Relaxed structures: P42/mnm MgF2(100) on P42/mnm ZnSb2O6(100)

3 cells of MgF2(100) on 1 of ZnSb2O6(100), with [010] along [010]; the film is strained by +2.4% and +1.8% in the plane and −2.1% along its normal. The learned potential PET-MAD placed the film on the substrate, for up to three pairs of terminations. DFT then relaxed up to 6 Å on each side of the interface, with the rest of the substrate held and the rest of the film rigid, and the same atoms of each slab alone.

The interface (48 F, 24 Mg, 48 O, 16 Sb and 8 Zn atoms), relaxed in r2SCAN+rVV10:
144
Lattice="4.6675 0 0 0 9.299 0 0 0 50.4" pbc="T T F"
O 2.943 2.947 6.89
O 2.948 6.352 6.891
O 3.112 0 7.052
Zn 2.572 4.65 7.729
Sb 2.387 1.566 8.039
Sb 2.388 7.731 8.038
O 1.287 0 8.754
O 1.242 3.003 8.832
O 1.242 6.295 8.831
O 3.666 1.577 9.503
O 3.711 4.65 9.457
O 3.665 7.724 9.504
Sb 4.65 3.098 10.338
Sb 4.65 6.203 10.337
Zn 0.031 0.002 10.391
O 0.886 4.651 11.209
O 0.945 1.612 11.26
O 0.945 7.689 11.259
O 3.228 0.001 11.815
O 3.271 3.051 11.771
O 3.272 6.248 11.773
Sb 2.334 1.559 12.69
Zn 2.334 4.65 12.69
Sb 2.334 7.74 12.69
O 1.449 0 13.574
O 1.404 3.04 13.62
O 1.404 6.259 13.62
O 3.737 1.609 14.093
O 3.783 4.65 14.139
O 3.737 7.689 14.093
Zn 0 0 15.023
Sb 0 3.091 15.023
Sb 0 6.208 15.023
O 0.885 4.65 15.908
O 0.93 1.609 15.953
O 0.93 7.689 15.953
O 3.264 3.04 16.427
O 3.264 6.259 16.427
O 3.218 0 16.473
Sb 2.334 1.559 17.357
Zn 2.334 4.65 17.357
Sb 2.334 7.74 17.357
O 1.449 0 18.242
O 1.404 3.04 18.287
O 1.404 6.259 18.287
O 3.737 1.609 18.761
O 3.783 4.65 18.806
O 3.737 7.689 18.761
Zn 0 0 19.691
Sb 0 3.091 19.691
Sb 0 6.208 19.691
O 0.936 1.608 20.613
O 0.887 4.65 20.567
O 0.937 7.691 20.613
O 3.279 3.032 21.109
O 3.279 6.267 21.109
O 3.226 0 21.163
Sb 2.322 1.553 22.034
Zn 2.363 4.65 21.988
Sb 2.322 7.747 22.034
O 1.405 0 22.905
O 1.378 3.065 22.907
O 1.378 6.235 22.907
O 3.652 1.632 23.49
O 3.751 4.65 23.532
O 3.651 7.668 23.49
Sb 0.032 3.079 24.332
Sb 0.032 6.221 24.332
Zn 0.045 0 24.498
O 0.805 1.673 25.338
O 0.857 4.65 25.283
O 0.805 7.627 25.338
F 3.113 0.001 25.849
F 3.205 3.15 25.794
F 3.205 6.15 25.794
Mg 2.222 1.529 26.715
Mg 2.222 7.771 26.715
Mg 2.228 4.65 26.776
F 1.334 0.001 27.653
F 1.401 3.108 27.671
F 1.401 6.192 27.671
F 3.672 1.569 28.077
F 3.714 4.65 28.065
F 3.672 7.731 28.077
Mg 4.559 0.001 28.974
Mg 4.588 3.094 28.993
Mg 4.588 6.206 28.993
F 0.804 1.546 29.895
F 0.81 4.65 29.897
F 0.804 7.755 29.895
F 3.144 0.001 30.35
F 3.15 3.104 30.351
F 3.15 6.197 30.351
Mg 2.24 1.551 31.251
Mg 2.24 4.651 31.251
Mg 2.24 7.751 31.251
F 1.318 3.098 32.128
F 1.318 6.198 32.128
F 1.318 9.297 32.128
F 3.655 1.551 32.617
F 3.655 4.651 32.617
F 3.655 7.75 32.617
Mg 4.573 0.003 33.496
Mg 4.573 3.103 33.496
Mg 4.573 6.203 33.496
F 0.827 1.555 34.374
F 0.827 4.655 34.374
F 0.827 7.754 34.374
F 3.158 0.004 34.86
F 3.158 3.104 34.86
F 3.158 6.203 34.86
Mg 2.24 1.551 35.742
Mg 2.24 4.651 35.742
Mg 2.24 7.751 35.742
F 1.318 3.098 36.619
F 1.318 6.198 36.619
F 1.318 9.297 36.619
F 3.655 1.551 37.107
F 3.655 4.651 37.107
F 3.655 7.75 37.107
Mg 4.573 0.003 37.986
Mg 4.573 3.103 37.986
Mg 4.573 6.203 37.986
F 0.827 1.552 38.874
F 0.827 4.651 38.874
F 0.827 7.751 38.874
F 3.166 0.002 39.369
F 3.166 3.101 39.369
F 3.166 6.201 39.369
Mg 2.242 1.551 40.25
Mg 2.242 4.651 40.25
Mg 2.242 7.751 40.25
F 1.304 0.001 41.127
F 1.304 3.101 41.127
F 1.304 6.2 41.127
F 3.569 1.553 41.697
F 3.569 4.652 41.697
F 3.569 7.752 41.697
Mg 4.642 0.001 42.547
Mg 4.642 3.101 42.547
Mg 4.642 6.2 42.547
F 0.557 1.55 43.511
F 0.557 4.65 43.511
F 0.557 7.75 43.511

The strained slab of P42/mnm MgF2(100) alone (48 F and 24 Mg atoms), relaxed in r2SCAN+rVV10:
72
Lattice="4.6675 0 0 0 9.299 0 0 0 32" pbc="T T F"
F 2.907 0.002 7.13
F 2.907 3.101 7.13
F 2.907 6.201 7.13
Mg 2.314 1.552 8.077
Mg 2.314 4.651 8.078
Mg 2.314 7.751 8.077
F 1.237 0.002 8.925
F 1.238 3.101 8.925
F 1.238 6.201 8.925
F 3.64 1.551 9.499
F 3.64 4.651 9.499
F 3.64 7.75 9.499
Mg 4.579 0.001 10.367
Mg 4.579 3.101 10.367
Mg 4.579 6.201 10.367
F 0.835 1.551 11.251
F 0.835 4.651 11.251
F 0.835 7.75 11.251
F 3.165 0.002 11.747
F 3.166 3.101 11.747
F 3.166 6.201 11.747
Mg 2.247 1.552 12.635
Mg 2.247 4.651 12.635
Mg 2.247 7.751 12.635
F 1.326 3.098 13.512
F 1.326 6.198 13.512
F 1.326 9.297 13.512
F 3.662 1.551 14.001
F 3.662 4.651 14.001
F 3.662 7.75 14.001
Mg 4.581 0.003 14.88
Mg 4.581 3.103 14.88
Mg 4.581 6.203 14.88
F 0.834 1.555 15.758
F 0.834 4.655 15.758
F 0.834 7.755 15.758
F 3.165 0.004 16.244
F 3.165 3.104 16.244
F 3.165 6.203 16.244
Mg 2.247 1.552 17.126
Mg 2.247 4.651 17.126
Mg 2.247 7.751 17.126
F 1.326 3.098 18.003
F 1.326 6.198 18.003
F 1.326 9.297 18.003
F 3.662 1.551 18.491
F 3.662 4.651 18.491
F 3.662 7.75 18.491
Mg 4.581 0.003 19.37
Mg 4.581 3.103 19.37
Mg 4.581 6.203 19.37
F 0.834 1.552 20.258
F 0.834 4.652 20.258
F 0.834 7.751 20.258
F 3.173 0.002 20.753
F 3.173 3.101 20.753
F 3.173 6.201 20.753
Mg 2.249 1.551 21.634
Mg 2.249 4.651 21.634
Mg 2.249 7.751 21.634
F 1.311 0.001 22.511
F 1.311 3.101 22.511
F 1.311 6.2 22.511
F 3.576 1.553 23.081
F 3.576 4.652 23.081
F 3.576 7.752 23.081
Mg 4.649 0.001 23.931
Mg 4.649 3.101 23.931
Mg 4.649 6.2 23.931
F 0.564 1.551 24.895
F 0.564 4.65 24.895
F 0.564 7.75 24.895
